Relaxed structures from a DFT study of GaEt3 adsorbed on bare anatase TiO2(101)

They can include metastable forms and reference structures, such as a clean host or a free molecule. Learned potentials proposed many of the starting structures, and made any amorphous part.

A slab (C6GaH15O96Ti48), relaxed in r2SCAN+rVV10 with the first 36 atoms held:
166
Lattice="11.3252 0 0 0 10.2475 0 0 0 34" pbc="T T F"
O 3.773 1.525 5
O 7.548 1.525 5
O 11.323 1.525 5
O 1.885 6.649 5
O 5.661 6.649 5
O 9.436 6.649 5
O 1.886 3.627 5.66
O 5.661 3.627 5.66
O 9.436 3.627 5.66
O 3.773 8.751 5.66
O 7.548 8.751 5.66
O 11.323 8.751 5.66
Ti 3.774 3.12 5.878
Ti 7.549 3.12 5.878
Ti 11.324 3.12 5.878
Ti 1.886 8.243 5.878
Ti 5.661 8.243 5.878
Ti 9.436 8.243 5.878
Ti 3.773 0.345 6.408
Ti 7.548 0.345 6.408
Ti 11.323 0.345 6.408
O 3.773 5.083 6.402
O 7.548 5.083 6.402
O 11.323 5.083 6.402
Ti 1.885 5.469 6.408
Ti 5.66 5.469 6.408
Ti 9.435 5.469 6.408
O 1.886 10.207 6.402
O 5.661 10.207 6.402
O 9.436 10.207 6.402
O 3.773 2.171 7.378
O 7.549 2.171 7.378
O 11.324 2.171 7.378
O 1.886 7.295 7.378
O 5.661 7.295 7.378
O 9.436 7.295 7.378
O 5.661 5.044 8.448
O 9.437 5.043 8.448
O 1.886 5.043 8.452
O 0 10.161 8.456
O 3.773 10.16 8.459
O 7.548 10.162 8.452
Ti -0.001 1.664 9.322
Ti 3.774 1.659 9.321
Ti 7.549 1.669 9.321
Ti 1.887 6.796 9.318
Ti 5.661 6.798 9.318
Ti 9.437 6.797 9.319
O 1.887 2.066 9.372
O 5.661 2.067 9.37
O 9.438 2.068 9.37
O 0 7.196 9.371
O 3.773 7.196 9.372
O 7.549 7.197 9.369
O 0.001 3.565 9.936
O 3.773 3.565 9.933
O 7.549 3.565 9.936
Ti 1.888 3.945 9.988
Ti 5.659 3.948 9.983
Ti 9.438 3.949 9.985
O 1.887 8.687 9.954
O 5.661 8.689 9.953
O 9.438 8.689 9.951
Ti 0 9.075 10.004
Ti 3.773 9.073 10.013
Ti 7.549 9.076 9.995
O 0.002 0.608 10.848
O 7.551 0.61 10.842
O 1.889 5.734 10.846
O 5.658 5.736 10.84
O 9.44 5.736 10.84
O 3.773 0.608 10.851
O 5.654 3.533 11.944
O 9.443 3.534 11.948
O 1.89 3.529 11.956
O 0.004 8.65 11.978
O 3.771 8.647 11.986
O 7.549 8.655 11.966
Ti -0.001 0.184 12.821
Ti 3.776 0.176 12.822
Ti 7.551 0.19 12.815
Ti 1.888 5.327 12.793
Ti 5.662 5.326 12.797
Ti 9.438 5.324 12.8
O 7.551 5.714 12.849
O 1.889 0.574 12.867
O 5.661 0.573 12.858
O 9.44 0.574 12.86
O 0.002 5.71 12.861
O 3.773 5.705 12.872
O 0 2.071 13.431
O 3.775 2.07 13.439
O 7.552 2.075 13.41
O 9.439 7.197 13.449
Ti 1.889 2.462 13.478
Ti 5.661 2.47 13.463
Ti 9.439 2.473 13.469
O 1.888 7.189 13.469
O 5.661 7.194 13.453
Ti 0 7.596 13.517
Ti 3.776 7.59 13.542
Ti 7.551 7.6 13.494
O 1.877 4.226 14.337
O 5.678 4.228 14.325
O 9.434 4.23 14.331
O 0.005 9.358 14.366
O 3.775 9.358 14.371
O 7.552 9.363 14.356
O 1.878 1.992 15.445
O 5.685 1.986 15.408
O 9.427 1.987 15.417
O 7.55 7.123 15.436
O 3.784 7.118 15.489
O 11.314 7.119 15.466
Ti 5.666 3.833 16.343
Ti 1.895 3.871 16.317
O 3.778 4.233 16.306
O 11.324 4.222 16.347
Ti 9.438 3.827 16.359
O 7.551 4.215 16.355
Ti -0.001 8.947 16.412
Ti 3.783 8.941 16.412
Ti 7.552 8.947 16.406
O 5.667 9.337 16.405
O 9.441 9.338 16.405
O 1.89 9.358 16.419
Ti 1.895 1.047 16.95
Ti 5.668 1.059 16.919
Ti 9.438 1.056 16.927
Ti 7.552 6.168 16.931
Ti 3.789 6.166 17.037
Ti 11.315 6.168 16.983
O 3.785 0.565 17.126
O 11.323 0.561 17.148
O 1.883 5.666 17.116
O 5.677 5.661 17.142
O 9.427 5.665 17.132
O 7.553 0.548 17.16
O 1.916 2.703 17.823
O 5.645 2.671 17.773
O 9.447 2.664 17.786
O 0.006 7.785 17.831
O 3.784 7.798 17.848
O 7.553 7.768 17.81
H 4.027 4.509 18.57
H 11.025 4.625 18.771
H 1.673 0.347 19.145
H 2.97 5.717 19.412
C 3.576 4.809 19.522
H 4.086 1.412 19.671
Ga 2.344 3.249 19.842
C 11.242 4.927 19.803
H 0.576 5.801 19.804
C 2.26 0.309 20.081
H 2.781 9.595 20.064
H 10.284 5.241 20.229
C 3.185 1.507 20.282
H 5.351 5.846 20.287
H 11.195 2.87 20.45
C 0.543 3.73 20.515
C 4.691 5.011 20.545
H 5.309 4.114 20.624
H 1.49 0.264 20.854
H 3.527 1.525 21.322
H 4.285 5.218 21.538
H 0.654 3.953 21.583

A slab (C6GaH15O96Ti48), relaxed in r2SCAN+rVV10 with the first 36 atoms held:
166
Lattice="11.3252 0 0 0 10.2475 0 0 0 34" pbc="T T F"
O 3.773 1.525 5
O 7.548 1.525 5
O 11.323 1.525 5
O 1.885 6.649 5
O 5.661 6.649 5
O 9.436 6.649 5
O 1.886 3.627 5.66
O 5.661 3.627 5.66
O 9.436 3.627 5.66
O 3.773 8.751 5.66
O 7.548 8.751 5.66
O 11.323 8.751 5.66
Ti 3.774 3.12 5.878
Ti 7.549 3.12 5.878
Ti 11.324 3.12 5.878
Ti 1.886 8.243 5.878
Ti 5.661 8.243 5.878
Ti 9.436 8.243 5.878
Ti 3.773 0.345 6.408
Ti 7.548 0.345 6.408
Ti 11.323 0.345 6.408
O 3.773 5.083 6.402
O 7.548 5.083 6.402
O 11.323 5.083 6.402
Ti 1.885 5.469 6.408
Ti 5.66 5.469 6.408
Ti 9.435 5.469 6.408
O 1.886 10.207 6.402
O 5.661 10.207 6.402
O 9.436 10.207 6.402
O 3.773 2.171 7.378
O 7.549 2.171 7.378
O 11.324 2.171 7.378
O 1.886 7.295 7.378
O 5.661 7.295 7.378
O 9.436 7.295 7.378
O 5.66 5.041 8.45
O 7.548 10.164 8.45
O 1.886 5.038 8.458
O 9.437 5.041 8.45
O 3.773 10.164 8.453
O 11.323 10.164 8.453
Ti 3.773 1.668 9.32
Ti 7.549 1.671 9.32
Ti 11.324 1.668 9.321
Ti 1.885 6.785 9.317
Ti 5.66 6.796 9.32
Ti 9.436 6.795 9.32
O 1.886 2.069 9.372
O 5.66 2.07 9.369
O 9.437 2.07 9.37
O 0 7.192 9.372
O 3.772 7.192 9.372
O 7.548 7.195 9.369
O -0.001 3.564 9.946
O 3.773 3.564 9.945
O 7.548 3.566 9.943
O 1.886 8.688 9.942
O 5.66 8.689 9.944
O 9.437 8.689 9.944
Ti 1.886 3.942 10.01
Ti 5.66 3.951 9.989
Ti 9.437 3.951 9.99
Ti 0.001 9.073 9.995
Ti 3.77 9.073 9.995
Ti 7.548 9.075 9.99
O 0.003 0.611 10.846
O 3.769 0.611 10.846
O 7.549 0.611 10.841
O 1.885 5.73 10.85
O 5.66 5.735 10.842
O 9.436 5.735 10.842
O 1.887 3.52 11.982
O 5.654 3.533 11.956
O 9.443 3.533 11.957
O 0.002 8.654 11.964
O 3.769 8.653 11.963
O 7.548 8.657 11.959
Ti 3.775 0.193 12.811
Ti 7.549 0.195 12.809
Ti 11.323 0.193 12.812
Ti 1.885 5.308 12.798
Ti 5.66 5.322 12.806
Ti 9.435 5.322 12.807
O 1.886 0.579 12.876
O 5.66 0.583 12.853
O 9.437 0.583 12.854
O 0 5.703 12.864
O 3.771 5.702 12.864
O 7.548 5.708 12.854
O 7.549 2.076 13.425
O 1.885 7.194 13.448
O 5.66 7.197 13.435
O 9.436 7.197 13.435
O -0.001 2.068 13.456
O 3.773 2.068 13.457
Ti 1.886 2.453 13.541
Ti 5.662 2.475 13.479
Ti 9.436 2.475 13.481
Ti 0.001 7.595 13.493
Ti 3.769 7.594 13.492
Ti 7.548 7.6 13.485
O 5.667 4.234 14.341
O 9.428 4.234 14.342
O 3.78 9.355 14.348
O 7.548 9.36 14.348
O 11.318 9.356 14.35
O 1.882 4.235 14.356
O 5.68 1.992 15.424
O 9.425 1.99 15.426
O 3.783 7.118 15.444
O 7.548 7.118 15.432
O 11.31 7.12 15.444
O 1.886 1.994 15.5
Ti 1.883 3.855 16.336
Ti 5.659 3.833 16.375
Ti 9.434 3.832 16.377
O 3.775 4.231 16.352
O 7.546 4.221 16.376
O 11.317 4.23 16.359
Ti 7.548 8.946 16.394
Ti 3.778 8.955 16.379
Ti 11.318 8.957 16.383
O 5.662 9.339 16.386
O 9.434 9.341 16.383
O 1.885 9.375 16.365
Ti 5.67 1.054 16.928
Ti 9.43 1.053 16.931
Ti 7.546 6.171 16.933
Ti 3.774 6.179 16.959
Ti 11.317 6.18 16.956
O 3.788 0.556 17.143
Ti 1.89 1.015 17.057
O 1.883 5.681 17.127
O 5.664 5.671 17.149
O 7.549 0.54 17.164
O 11.309 0.553 17.163
O 9.429 5.671 17.152
O 1.884 2.75 17.833
O 5.654 2.66 17.792
O 9.429 2.661 17.792
O 0.014 7.796 17.807
O 3.754 7.796 17.805
O 7.548 7.776 17.804
H 1.823 9.824 18.739
H 3.845 4.527 18.833
H 11.302 4.527 18.909
C 1.977 0.234 19.61
H 4.138 10.209 19.739
Ga 1.902 2.295 19.796
C 3.792 4.549 19.929
H 10.679 2.332 19.988
C 11.2 4.425 19.997
H 4.44 2.504 20.146
H 2.976 5.218 20.212
H 1.085 10.237 20.2
H 10.189 4.756 20.252
H 4.728 4.992 20.283
C 3.24 9.985 20.32
C 0.141 2.973 20.394
C 3.586 3.12 20.436
H 0.579 5.118 20.46
H 3.22 8.903 20.475
H 3.364 0.216 21.294
H 0.093 2.873 21.484
H 3.557 3.12 21.531

A slab (C6GaH15O96Ti48), relaxed in r2SCAN+rVV10 with the first 36 atoms held:
166
Lattice="11.3252 0 0 0 10.2475 0 0 0 34" pbc="T T F"
O 3.773 1.525 5
O 7.548 1.525 5
O 11.323 1.525 5
O 1.885 6.649 5
O 5.661 6.649 5
O 9.436 6.649 5
O 1.886 3.627 5.66
O 5.661 3.627 5.66
O 9.436 3.627 5.66
O 3.773 8.751 5.66
O 7.548 8.751 5.66
O 11.323 8.751 5.66
Ti 3.774 3.12 5.878
Ti 7.549 3.12 5.878
Ti 11.324 3.12 5.878
Ti 1.886 8.243 5.878
Ti 5.661 8.243 5.878
Ti 9.436 8.243 5.878
Ti 3.773 0.345 6.408
Ti 7.548 0.345 6.408
Ti 11.323 0.345 6.408
O 3.773 5.083 6.402
O 7.548 5.083 6.402
O 11.323 5.083 6.402
Ti 1.885 5.469 6.408
Ti 5.66 5.469 6.408
Ti 9.435 5.469 6.408
O 1.886 10.207 6.402
O 5.661 10.207 6.402
O 9.436 10.207 6.402
O 3.773 2.171 7.378
O 7.549 2.171 7.378
O 11.324 2.171 7.378
O 1.886 7.295 7.378
O 5.661 7.295 7.378
O 9.436 7.295 7.378
O 5.66 5.043 8.448
O 9.436 5.043 8.448
O 1.886 5.043 8.452
O -0.001 10.16 8.459
O 3.772 10.161 8.456
O 7.549 10.162 8.451
Ti 3.773 1.664 9.322
Ti 7.548 1.669 9.321
Ti 11.324 1.659 9.321
Ti 1.886 6.796 9.318
Ti 5.66 6.797 9.319
Ti 9.437 6.798 9.319
O 1.886 2.066 9.372
O 5.66 2.068 9.37
O 9.437 2.067 9.37
O 0 7.196 9.372
O 3.772 7.196 9.371
O 7.549 7.197 9.369
O -0.001 3.565 9.933
O 3.772 3.564 9.936
O 7.548 3.565 9.936
Ti 1.884 3.945 9.989
Ti 5.66 3.949 9.985
Ti 9.438 3.948 9.983
O 1.886 8.687 9.954
O 5.66 8.689 9.951
O 9.437 8.688 9.953
Ti -0.001 9.073 10.012
Ti 3.773 9.075 10.003
Ti 7.549 9.076 9.995
O 3.772 0.608 10.848
O 7.547 0.61 10.842
O 1.884 5.734 10.846
O 5.659 5.736 10.84
O 9.44 5.736 10.84
O 0 0.607 10.851
O 5.655 3.534 11.948
O 9.444 3.533 11.944
O 1.883 3.529 11.957
O 0.002 8.646 11.986
O 3.77 8.65 11.977
O 7.549 8.655 11.966
Ti 3.774 0.183 12.821
Ti 7.547 0.19 12.815
Ti 11.322 0.176 12.822
Ti 1.886 5.326 12.794
Ti 5.66 5.324 12.8
Ti 9.437 5.325 12.797
O 7.548 5.714 12.849
O 1.885 0.573 12.867
O 5.659 0.573 12.86
O 9.438 0.573 12.857
O 0 5.705 12.872
O 3.772 5.71 12.861
O -0.001 2.07 13.439
O 3.773 2.07 13.432
O 7.547 2.075 13.41
O 5.66 7.196 13.449
Ti 1.885 2.462 13.478
Ti 5.66 2.472 13.47
Ti 9.438 2.47 13.464
O 1.886 7.188 13.469
O 9.438 7.193 13.453
Ti 3.774 7.596 13.517
Ti 7.548 7.599 13.494
Ti 11.323 7.589 13.541
O 1.896 4.225 14.338
O 5.665 4.229 14.331
O 9.421 4.227 14.325
O -0.001 9.357 14.371
O 3.769 9.358 14.366
O 7.547 9.362 14.356
O 1.897 1.991 15.445
O 5.672 1.986 15.417
O 9.414 1.985 15.409
O 7.549 7.122 15.436
O 3.785 7.118 15.466
O 11.316 7.117 15.489
Ti 9.434 3.832 16.344
Ti 1.88 3.87 16.318
O 3.776 4.221 16.347
O 11.322 4.232 16.307
Ti 5.662 3.826 16.36
O 7.548 4.214 16.356
Ti 3.775 8.946 16.412
Ti 7.547 8.946 16.406
Ti 11.317 8.94 16.412
O 5.659 9.337 16.404
O 9.433 9.336 16.405
O 1.884 9.357 16.419
Ti 1.88 1.046 16.949
Ti 5.662 1.055 16.928
Ti 9.432 1.057 16.92
Ti 7.548 6.167 16.931
Ti 3.785 6.167 16.983
Ti 11.312 6.165 17.036
O 3.777 0.56 17.149
O 11.314 0.564 17.125
O 1.892 5.665 17.116
O 5.673 5.664 17.133
O 9.423 5.66 17.142
O 7.547 0.547 17.16
O 1.858 2.701 17.823
O 5.652 2.663 17.786
O 9.455 2.67 17.774
O 3.769 7.783 17.831
O 7.547 7.767 17.81
O 11.315 7.797 17.848
H 11.072 4.51 18.575
H 4.07 4.619 18.771
H 2.088 0.335 19.142
H 0.806 5.715 19.418
C 0.201 4.807 19.527
H 11.011 1.412 19.678
Ga 1.431 3.247 19.844
C 3.862 4.917 19.806
H 3.207 5.793 19.816
C 1.509 0.304 20.084
H 0.985 9.591 20.076
H 4.824 5.224 20.226
C 0.59 1.505 20.287
H 9.753 5.842 20.299
H 3.907 2.857 20.442
C 3.236 3.718 20.514
H 9.795 4.108 20.63
C 10.413 5.005 20.553
H 2.286 0.259 20.85
H 0.25 1.525 21.328
H 10.82 5.209 21.546
H 3.13 3.936 21.584

A slab (C6GaH15O96Ti48), relaxed in r2SCAN+rVV10 with the first 36 atoms held:
166
Lattice="11.3252 0 0 0 10.2475 0 0 0 34" pbc="T T F"
O 3.773 1.525 5
O 7.548 1.525 5
O 11.323 1.525 5
O 1.885 6.649 5
O 5.661 6.649 5
O 9.436 6.649 5
O 1.886 3.627 5.66
O 5.661 3.627 5.66
O 9.436 3.627 5.66
O 3.773 8.751 5.66
O 7.548 8.751 5.66
O 11.323 8.751 5.66
Ti 3.774 3.12 5.878
Ti 7.549 3.12 5.878
Ti 11.324 3.12 5.878
Ti 1.886 8.243 5.878
Ti 5.661 8.243 5.878
Ti 9.436 8.243 5.878
Ti 3.773 0.345 6.408
Ti 7.548 0.345 6.408
Ti 11.323 0.345 6.408
O 3.773 5.083 6.402
O 7.548 5.083 6.402
O 11.323 5.083 6.402
Ti 1.885 5.469 6.408
Ti 5.66 5.469 6.408
Ti 9.435 5.469 6.408
O 1.886 10.207 6.402
O 5.661 10.207 6.402
O 9.436 10.207 6.402
O 3.773 2.171 7.378
O 7.549 2.171 7.378
O 11.324 2.171 7.378
O 1.886 7.295 7.378
O 5.661 7.295 7.378
O 9.436 7.295 7.378
O 5.66 5.044 8.447
O 9.436 5.044 8.447
O 1.886 5.044 8.451
O -0.001 10.159 8.459
O 3.772 10.159 8.459
O 7.548 10.161 8.453
Ti 3.774 1.66 9.321
Ti 7.549 1.668 9.321
Ti 11.323 1.66 9.322
Ti 1.886 6.798 9.315
Ti 5.66 6.799 9.318
Ti 9.437 6.799 9.318
O 1.886 2.065 9.372
O 5.66 2.067 9.37
O 9.437 2.067 9.37
O 0 7.197 9.371
O 3.772 7.197 9.372
O 7.548 7.198 9.369
O 0 3.565 9.931
O 3.772 3.565 9.931
O 7.548 3.566 9.935
Ti 1.886 3.942 9.986
Ti 5.659 3.949 9.983
Ti 9.438 3.949 9.983
O 1.886 8.687 9.959
O 5.66 8.689 9.955
O 9.437 8.689 9.955
Ti -0.001 9.074 10.013
Ti 3.773 9.074 10.013
Ti 7.548 9.077 9.997
O 7.548 0.61 10.843
O 1.886 5.735 10.844
O 5.657 5.738 10.838
O 9.44 5.738 10.838
O 0 0.608 10.851
O 3.772 0.608 10.851
O 5.652 3.537 11.943
O 9.445 3.538 11.943
O 1.886 3.528 11.951
O 0.002 8.648 11.989
O 3.77 8.648 11.989
O 7.549 8.656 11.97
Ti 3.775 0.18 12.824
Ti 7.549 0.192 12.817
Ti 11.322 0.18 12.824
Ti 1.886 5.334 12.782
Ti 5.661 5.331 12.796
Ti 9.436 5.331 12.796
O 7.549 5.722 12.845
O 1.886 0.576 12.866
O 5.659 0.574 12.861
O 9.438 0.574 12.861
O 0 5.714 12.866
O 3.772 5.714 12.866
O 3.773 2.073 13.435
O 7.549 2.079 13.402
O 11.324 2.073 13.435
Ti 1.886 2.461 13.474
Ti 5.66 2.475 13.463
Ti 9.437 2.475 13.463
O 1.886 7.188 13.479
O 5.66 7.197 13.459
O 9.438 7.197 13.459
Ti 3.774 7.594 13.542
Ti 7.549 7.603 13.501
Ti 11.323 7.594 13.542
O 1.886 4.228 14.325
O 5.676 4.234 14.323
O 9.422 4.234 14.323
O 0.007 9.363 14.374
O 3.765 9.363 14.374
O 7.549 9.367 14.36
O 1.886 1.998 15.45
O 5.684 1.997 15.408
O 9.413 1.997 15.408
O 7.549 7.128 15.445
O 3.788 7.127 15.492
O 11.308 7.126 15.492
Ti 5.662 3.842 16.346
Ti 9.435 3.842 16.347
Ti 1.886 3.893 16.286
O 3.778 4.247 16.303
O 11.319 4.247 16.304
O 7.549 4.229 16.351
Ti 3.775 8.955 16.416
Ti 7.549 8.954 16.411
Ti 11.322 8.954 16.417
O 5.662 9.347 16.409
O 9.436 9.346 16.409
O 1.886 9.378 16.442
Ti 5.666 1.068 16.918
Ti 9.431 1.068 16.918
Ti 7.549 6.175 16.943
Ti 1.886 1.075 16.971
Ti 3.789 6.175 17.033
Ti 11.309 6.175 17.032
O 3.785 0.582 17.133
O 11.313 0.582 17.133
O 1.886 5.676 17.11
O 7.549 0.558 17.162
O 5.675 5.667 17.155
O 9.423 5.667 17.156
O 1.887 2.743 17.815
O 5.642 2.68 17.775
O 9.455 2.679 17.775
O 3.774 7.809 17.847
O 7.549 7.779 17.818
O 11.324 7.809 17.847
H 3.995 4.412 18.622
H 11.105 4.405 18.624
H 0.974 0.61 19.381
H 2.768 0.595 19.364
H 0.572 5.805 19.448
H 3.193 5.811 19.438
C 0.231 4.764 19.556
C 3.542 4.774 19.552
Ga 1.89 3.648 19.726
C 1.877 0.682 19.999
H 5.456 5.342 20.455
H 9.637 5.311 20.463
H 1.878 10.031 20.625
H 10.13 3.644 20.744
H 4.976 3.673 20.746
C 4.597 4.692 20.651
C 10.501 4.668 20.655
C 1.897 1.979 20.806
H 1.03 2.005 21.473
H 2.781 1.995 21.45
H 4.188 4.982 21.621
H 10.908 4.956 21.627

The free adsorbate (C6GaH15), relaxed in r2SCAN+rVV10:
22
C6GaH15
Ga -0.002 -0.002 -0.014
C -2.612 1.401 0.019
C -1.115 1.612 -0.21
H -3.187 2.321 -0.116
H -3.022 0.659 -0.67
H -2.815 1.038 1.029
H -0.723 2.379 0.468
H -0.933 2.013 -1.214
C 0.116 -2.929 0.432
C -0.849 -1.749 0.322
H 0.833 -2.786 1.244
H -0.402 -3.874 0.622
H 0.698 -3.057 -0.483
H -1.582 -1.923 -0.475
H -1.451 -1.656 1.234
C 2.501 1.537 -0.406
C 1.959 0.128 -0.161
H 2.102 1.965 -1.328
H 2.225 2.218 0.402
H 3.591 1.555 -0.486
H 2.391 -0.299 0.752
H 2.277 -0.552 -0.96
